Relaxed structures: P-31m Ta2N(10-10) on P21/m ZrSe3(001)

3 cells of Ta2N(10-10) on 4 of ZrSe3(001), with [1-210] along [100]; the film is strained by +2.6% and +1.9% in the plane and −1.9% along its normal. The learned potential PET-MAD placed the film on the substrate, for up to three pairs of terminations. DFT then relaxed up to 6 Å on each side of the interface, with the rest of the substrate held and the rest of the film rigid, and the same atoms of each slab alone.

The strained slab of P-31m Ta2N(10-10) alone (27 N and 54 Ta atoms), relaxed in r2SCAN+rVV10:
81
Lattice="0 5.4177 0 -15.044 0 0 0 0 25.6" pbc="T T F"
N -13.873 3.514 6.89
N -8.858 3.515 6.889
N -3.844 3.514 6.889
Ta -14.932 1.801 6.975
Ta -9.917 1.801 6.975
Ta -4.902 1.801 6.975
Ta -12.814 5.228 6.975
Ta -7.799 5.228 6.975
Ta -2.785 5.228 6.975
N -11.366 0.806 8.195
N -6.351 0.806 8.195
N -1.337 0.805 8.195
Ta -12.564 2.601 8.278
Ta -7.549 2.601 8.278
Ta -2.534 2.601 8.278
Ta -10.168 4.427 8.278
Ta -5.154 4.427 8.278
Ta -0.139 4.427 8.278
Ta -10.113 1.688 9.776
Ta -5.098 1.688 9.776
Ta -0.084 1.688 9.776
N -13.873 3.514 9.799
N -8.858 3.514 9.799
N -3.844 3.514 9.799
Ta -12.619 5.34 9.776
Ta -7.604 5.34 9.776
Ta -2.589 5.34 9.776
N -13.873 0.805 11.316
N -8.858 0.805 11.316
N -3.843 0.805 11.316
Ta -12.618 2.618 11.301
Ta -7.603 2.618 11.301
Ta -2.589 2.618 11.301
Ta -10.113 4.411 11.301
Ta -5.099 4.411 11.301
Ta -0.084 4.411 11.301
Ta -10.136 1.721 12.801
Ta -5.121 1.721 12.801
Ta -0.106 1.721 12.801
N -11.363 3.512 12.799
N -6.348 3.512 12.799
N -1.334 3.512 12.799
Ta -12.598 5.306 12.802
Ta -7.583 5.306 12.802
Ta -2.568 5.306 12.802
N -13.87 0.807 14.281
N -8.856 0.807 14.281
N -3.841 0.807 14.281
Ta -12.618 2.62 14.287
Ta -7.604 2.62 14.287
Ta -2.589 2.62 14.287
Ta -10.108 4.407 14.284
Ta -5.093 4.407 14.284
Ta -0.078 4.407 14.284
Ta -10.116 1.689 15.795
Ta -5.101 1.689 15.795
Ta -0.086 1.689 15.795
N -13.871 3.513 15.8
N -8.856 3.513 15.8
N -3.841 3.513 15.8
Ta -12.614 5.339 15.797
Ta -7.6 5.339 15.797
Ta -2.585 5.339 15.797
Ta -12.565 2.581 17.293
Ta -7.55 2.581 17.293
Ta -2.536 2.581 17.293
Ta -10.165 4.438 17.289
Ta -5.151 4.438 17.289
Ta -0.136 4.438 17.289
N -11.363 0.8 17.388
N -6.348 0.8 17.388
N -1.333 0.8 17.388
Ta -14.888 1.768 18.614
Ta -9.874 1.768 18.614
Ta -4.859 1.768 18.614
Ta -12.851 5.251 18.62
Ta -7.836 5.251 18.62
Ta -2.821 5.251 18.62
N -13.874 3.514 18.753
N -8.859 3.514 18.753
N -3.845 3.514 18.753
